Relaxed structures: R-3 MgPSe3(0001) on P42/mnm MnO2(110)

2 cells of MgPSe3(0001) on 4 of MnO2(110), with [1-210] along [1-10]; the film is strained by +3.4% and −3.1% in the plane and +0.3% along its normal. The learned potential PET-MAD placed the film on the substrate, for up to three pairs of terminations. DFT then relaxed up to 6 Å on each side of the interface, with the rest of the substrate held and the rest of the film rigid, and the same atoms of each slab alone.

The interface (12 Mg, 56 Mn, 112 O, 12 P and 36 Se atoms), relaxed in r2SCAN+rVV10:
228
Lattice="0 6.1953 0 -11.4499 0 0 0 0 53.76" pbc="T T F"
O -10.021 0.004 6.58
O -7.159 0.004 6.58
O -4.296 0.004 6.58
O -1.434 0.004 6.58
O -8.587 1.947 7.685
O -5.725 1.947 7.685
O -2.862 1.947 7.685
O 0 1.947 7.685
O -8.588 4.243 7.678
O -5.726 4.243 7.678
O -2.864 4.243 7.678
O -0.001 4.243 7.678
Mn -8.589 6.193 7.658
Mn -5.727 6.193 7.658
Mn -2.864 6.193 7.658
Mn -0.002 6.193 7.658
Mn -10.019 3.096 7.977
Mn -7.157 3.096 7.977
Mn -4.294 3.096 7.977
Mn -1.432 3.096 7.977
O -10.019 6.192 9.025
O -7.156 6.192 9.025
O -4.294 6.192 9.025
O -1.431 6.192 9.025
O -10.019 3.098 9.773
O -7.156 3.098 9.773
O -4.294 3.098 9.773
O -1.431 3.098 9.773
Mn -10.019 6.194 10.898
Mn -7.157 6.194 10.898
Mn -4.294 6.194 10.898
Mn -1.432 6.194 10.898
O -8.588 1.22 10.953
O -5.726 1.22 10.953
O -2.863 1.22 10.953
O -0.001 1.22 10.953
Mn -8.588 3.097 11.014
Mn -5.725 3.097 11.014
Mn -2.863 3.097 11.014
Mn 0 3.097 11.014
O -8.588 4.974 10.957
O -5.725 4.974 10.957
O -2.863 4.974 10.957
O 0 4.974 10.957
O -10.019 3.098 12.176
O -7.156 3.098 12.176
O -4.294 3.098 12.176
O -1.431 3.098 12.176
O -10.019 0 12.851
O -7.156 0 12.851
O -4.294 0 12.851
O -1.431 0 12.851
Mn -8.587 0 14.062
Mn -5.725 0 14.062
Mn -2.862 0 14.062
Mn 0 0 14.062
O -8.587 1.886 14.062
O -5.725 1.886 14.062
O -2.862 1.886 14.062
O 0 1.886 14.062
Mn -10.019 3.098 14.062
Mn -7.156 3.098 14.062
Mn -4.294 3.098 14.062
Mn -1.431 3.098 14.062
O -8.587 4.309 14.062
O -5.725 4.309 14.062
O -2.862 4.309 14.062
O 0 4.309 14.062
O -10.019 0 15.274
O -7.156 0 15.274
O -4.294 0 15.274
O -1.431 0 15.274
O -10.019 3.098 15.948
O -7.156 3.098 15.948
O -4.294 3.098 15.948
O -1.431 3.098 15.948
Mn -10.019 0 17.16
Mn -7.156 0 17.16
Mn -4.294 0 17.16
Mn -1.431 0 17.16
O -8.587 1.212 17.16
O -5.725 1.212 17.16
O -2.862 1.212 17.16
O 0 1.212 17.16
Mn -8.587 3.098 17.16
Mn -5.725 3.098 17.16
Mn -2.862 3.098 17.16
Mn 0 3.098 17.16
O -8.587 4.984 17.16
O -5.725 4.984 17.16
O -2.862 4.984 17.16
O 0 4.984 17.16
O -10.019 3.098 18.372
O -7.156 3.098 18.372
O -4.294 3.098 18.372
O -1.431 3.098 18.372
O -10.019 0 19.046
O -7.156 0 19.046
O -4.294 0 19.046
O -1.431 0 19.046
Mn -8.587 0 20.258
Mn -5.725 0 20.258
Mn -2.862 0 20.258
Mn 0 0 20.258
O -8.587 1.886 20.258
O -5.725 1.886 20.258
O -2.862 1.886 20.258
O 0 1.886 20.258
Mn -10.019 3.098 20.258
Mn -7.156 3.098 20.258
Mn -4.294 3.098 20.258
Mn -1.431 3.098 20.258
O -8.587 4.309 20.258
O -5.725 4.309 20.258
O -2.862 4.309 20.258
O 0 4.309 20.258
O -10.019 0 21.469
O -7.156 0 21.469
O -4.294 0 21.469
O -1.431 0 21.469
O -10.019 3.098 22.144
O -7.156 3.098 22.144
O -4.294 3.098 22.144
O -1.431 3.098 22.144
Mn -8.587 3.098 23.325
Mn -5.725 3.098 23.325
Mn -2.863 3.098 23.325
Mn 0 3.098 23.325
Mn -10.019 0.001 23.403
Mn -7.157 0 23.404
Mn -4.294 0.001 23.403
Mn -1.432 0.001 23.403
O -8.587 1.22 23.364
O -5.726 1.22 23.364
O -2.863 1.221 23.362
O 0 1.221 23.362
O -8.588 4.975 23.366
O -5.725 4.975 23.366
O -2.863 4.975 23.368
O -0.001 4.975 23.368
O -10.019 3.096 24.566
O -7.156 3.099 24.566
O -4.294 3.095 24.566
O -1.431 3.094 24.565
O -10.019 0.006 25.247
O -7.157 0.003 25.248
O -4.295 0.006 25.247
O -1.432 0.007 25.245
Mn -10.019 3.1 26.359
Mn -7.157 3.104 26.361
Mn -4.294 3.1 26.359
Mn -1.432 3.097 26.358
Mn -8.588 0.007 26.545
Mn -5.726 0.007 26.544
Mn -2.864 6.193 26.541
Mn 0 6.194 26.541
O -8.588 1.929 26.609
O -5.726 1.929 26.609
O -2.862 1.925 26.619
O -0.002 1.925 26.618
O -8.589 4.277 26.612
O -5.724 4.277 26.612
O -2.864 4.272 26.598
O 0.001 4.273 26.598
O -10.021 0.004 27.671
O -7.157 0.022 27.673
O -4.293 0.002 27.671
O -1.432 6.167 27.669
Se -8.989 1.48 30.322
Se -5.284 1.472 30.32
Se -11.011 4.536 30.336
Se -3.258 4.547 30.332
Se -7.129 4.559 30.281
Se -1.399 1.495 30.386
P -1.407 5.576 30.928
P -7.134 2.484 30.952
Mg -9.04 5.57 32.004
Mg -5.223 5.572 32.016
Mg -10.94 2.474 32.085
Mg -3.323 2.473 32.065
P -7.13 2.473 33.168
P -1.405 5.561 33.155
Se -10.988 0.366 33.77
Se -7.14 0.37 33.755
Se -3.261 0.384 33.775
Se -8.973 3.513 33.782
Se -5.274 3.498 33.772
Se -1.418 3.475 33.792
Se -9.106 1.283 37.089
Se -5.215 1.314 37.086
Se -1.368 1.314 37.094
Se -10.94 4.411 37.086
Se -7.093 4.411 37.094
Se -3.381 4.38 37.089
P -10.953 2.32 37.695
P -5.228 5.418 37.695
Mg -7.13 2.318 38.785
Mg -3.327 2.318 38.819
Mg -9.052 5.415 38.819
Mg -1.405 5.416 38.785
P -10.952 2.319 39.913
P -5.227 5.417 39.913
Se -10.966 0.227 40.52
Se -3.363 0.229 40.513
Se -7.078 0.255 40.514
Se -9.088 3.326 40.513
Se -5.241 3.325 40.52
Se -1.353 3.353 40.514
Se -9.05 1.183 43.799
Se -5.197 1.177 43.8
Se -1.484 1.16 43.793
Se -10.922 4.274 43.8
Se -7.209 4.258 43.793
Se -3.325 4.281 43.799
P -3.335 2.187 44.404
P -9.06 5.285 44.404
Mg -10.965 2.179 45.497
Mg -7.155 2.179 45.51
Mg -5.24 5.277 45.497
Mg -1.43 5.277 45.51
P -3.335 2.168 46.618
P -9.06 5.266 46.618
Se -10.914 0.096 47.218
Se -7.202 0.088 47.22
Se -3.339 0.074 47.219
Se -9.063 3.172 47.219
Se -5.189 3.193 47.218
Se -1.477 3.186 47.22

The strained slab of R-3 MgPSe3(0001) alone (12 Mg, 12 P and 36 Se atoms), relaxed in r2SCAN+rVV10:
60
Lattice="0 6.1953 0 -11.4499 0 0 0 0 30.24" pbc="T T F"
Se -5.27 1.448 6.689
Se -8.977 1.458 6.69
Se -1.391 1.471 6.693
Se -10.995 4.545 6.69
Se -7.115 4.567 6.694
Se -3.253 4.558 6.69
P -7.121 2.473 7.294
P -1.396 5.572 7.294
Mg -10.936 2.467 8.411
Mg -3.306 2.467 8.393
Mg -9.031 5.563 8.393
Mg -5.211 5.566 8.411
P -7.12 2.461 9.514
P -1.396 5.558 9.514
Se -10.983 0.374 10.114
Se -7.133 0.365 10.114
Se -3.245 0.394 10.12
Se -8.97 3.489 10.121
Se -5.257 3.473 10.114
Se -1.408 3.463 10.114
Se -9.102 1.283 13.409
Se -5.211 1.314 13.406
Se -1.364 1.314 13.414
Se -10.936 4.411 13.406
Se -7.089 4.411 13.414
Se -3.377 4.38 13.409
P -10.949 2.32 14.015
P -5.224 5.418 14.015
Mg -7.126 2.319 15.105
Mg -3.323 2.318 15.139
Mg -9.048 5.415 15.139
Mg -1.401 5.416 15.105
P -10.948 2.319 16.233
P -5.223 5.417 16.233
Se -10.962 0.227 16.84
Se -3.359 0.229 16.834
Se -7.074 0.256 16.834
Se -9.084 3.326 16.834
Se -5.237 3.325 16.84
Se -1.349 3.353 16.834
Se -9.046 1.183 20.119
Se -5.193 1.177 20.12
Se -1.48 1.16 20.113
Se -10.918 4.274 20.12
Se -7.205 4.258 20.113
Se -3.321 4.281 20.119
P -3.331 2.187 20.724
P -9.056 5.285 20.724
Mg -10.961 2.18 21.817
Mg -7.151 2.179 21.83
Mg -5.236 5.277 21.817
Mg -1.426 5.277 21.83
P -3.331 2.168 22.938
P -9.056 5.266 22.938
Se -10.91 0.096 23.538
Se -7.198 0.088 23.54
Se -3.335 0.074 23.54
Se -9.06 3.172 23.54
Se -5.185 3.193 23.538
Se -1.473 3.186 23.54
